Rb2CsNbO4 (Ama2)

Rb2CsNbO4 was derived from Rb2KNbO4 (I-42m; itself a constructed crystal) by replacing K by Cs, then rearranging the Cs and Rb atoms into a pattern of space group Ama2.

PBEsol: plane-wave DFT (GPAW), gave the structure
HSE06: hybrid DFT (VASP), at the PBEsol geometry
MACE-MPA-0: machine-learned potential, relaxed for itself

Computing times, on virtual CPUs of a shared Intel Xeon server
Method | k-points | One run
PBEsol (GPAW) | 4×4×3 | 5.4 min on 6 CPUs
r2SCAN (VASP) | 4×4×3 | not given
revPBE0 (VASP) | 2×2×2 | not given
HSE06 (VASP) | 2×2×2 | not given
MACE-MPA-0 | n/a | under 1 s on 1 CPU
One run is the wall time to compute the 16-atom cell from scratch, at fixed geometry with those k-points, plus any analysis of its bands, orbitals and charges, which differs between methods.

Property | Method and value
Band gap (eV) | PBEsol gives 3.17, HSE06 gives 4.64
Formation energy (eV/atom) | PBEsol gives −2.181, MACE-MPA-0 gives −2.233
Volume per atom (Å³) | PBEsol gives 24.80, MACE-MPA-0 gives 25.99
Harmonic-mean electron mass (m_e) | PBEsol gives 0.546
Harmonic-mean hole mass (m_e) | PBEsol gives 2.53

In PBEsol the gap is indirect; the valence edge is mainly O p; the conduction edge is mainly Rb s and O s.

At 0 K, MACE-MPA-0 finds a vibration that is very soft or unstable. In PBEsol another ordering, of space group Fmm2, lies 17 meV/atom lower.

The crystal is orthorhombic (Ama2). Its primitive cell in fractional coordinates:
a, b, c = 7.08, 7.08, 8.316 Å; α, β, γ = 90°, 90°, 72.17°
O 0.2189 0.5984 0
O 0.7328 0.079 0.5
O 0.103 0.0832 0.3182
O 0.5832 0.603 0.8182
O 0.579 0.2328 0
O 0.0984 0.7189 0.5
O 0.5832 0.603 0.1818
O 0.103 0.0832 0.6818
Rb 0.9975 0.0024 0
Rb 0.5024 0.4975 0.5
Rb 0.5026 0.0026 0.75
Rb 0.5026 0.0026 0.25
Cs 0.9965 0.4965 0.25
Cs 0.9965 0.4965 0.75
Nb 0.4923 0.508 0
Nb 0.008 0.9923 0.5